Relaxed structures: HgGa4As4S

In HgGa4As4S, every Ga atom was replaced by Al or In. Each began in the structure of HgGa4As4S, and the atoms and the lattice relaxed within its symmetry.

HgGa4As4S (R3m), relaxed in r2SCAN (VASP):
{"group": "R3m", "cell": {"a": 4.025, "c": 49.856}, "sites": [["As", "3a", 0, 0, 0.151], ["As", "3a", 0, 0, 0.5499], ["As", "3a", 0, 0, 0.7522], ["As", "3a", 0, 0, 0.9485], ["Ga", "3a", 0, 0, 0.2003], ["Ga", "3a", 0, 0, 0.4029], ["Ga", "3a", 0, 0, 0.5992], ["Ga", "3a", 0, 0, 0.8014], ["Hg", "3a", 0, 0, 0.9996], ["S", "3a", 0, 0, 0.3571]]}

HgAl4As4S (R3m), relaxed in PBEsol (VASP):
{"group": "R3m", "cell": {"a": 4.035, "c": 49.6}, "sites": [["Al", "3a", 0, 0, 0.2005], ["Al", "3a", 0, 0, 0.4021], ["Al", "3a", 0, 0, 0.5999], ["Al", "3a", 0, 0, 0.8012], ["As", "3a", 0, 0, 0.1509], ["As", "3a", 0, 0, 0.5502], ["As", "3a", 0, 0, 0.7515], ["As", "3a", 0, 0, 0.9489], ["Hg", "3a", 0, 0, 0.0002], ["S", "3a", 0, 0, 0.3566]]}

HgAl4As4S (R3m), held on the lattice of HgGa4As4S, relaxed in r2SCAN (VASP):
{"group": "R3m", "cell": {"a": 4.025, "c": 49.854}, "sites": [["Al", "3a", 0, 0, 0.1987], ["Al", "3a", 0, 0, 0.4005], ["Al", "3a", 0, 0, 0.5975], ["Al", "3a", 0, 0, 0.7997], ["As", "3a", 0, 0, 0.0515], ["As", "3a", 0, 0, 0.248], ["As", "3a", 0, 0, 0.4499], ["As", "3a", 0, 0, 0.849], ["Hg", "3a", 0, 0, 0.0004], ["S", "3a", 0, 0, 0.6427]]}

HgAl4As4S (R3m), held on the lattice of HgGa4As4S, relaxed in PBEsol (VASP):
{"group": "R3m", "cell": {"a": 4.02, "c": 49.634}, "sites": [["Al", "3a", 0, 0, 0.2005], ["Al", "3a", 0, 0, 0.4021], ["Al", "3a", 0, 0, 0.5998], ["Al", "3a", 0, 0, 0.8012], ["As", "3a", 0, 0, 0.1509], ["As", "3a", 0, 0, 0.5502], ["As", "3a", 0, 0, 0.7516], ["As", "3a", 0, 0, 0.9489], ["Hg", "3a", 0, 0, 0.0001], ["S", "3a", 0, 0, 0.3566]]}
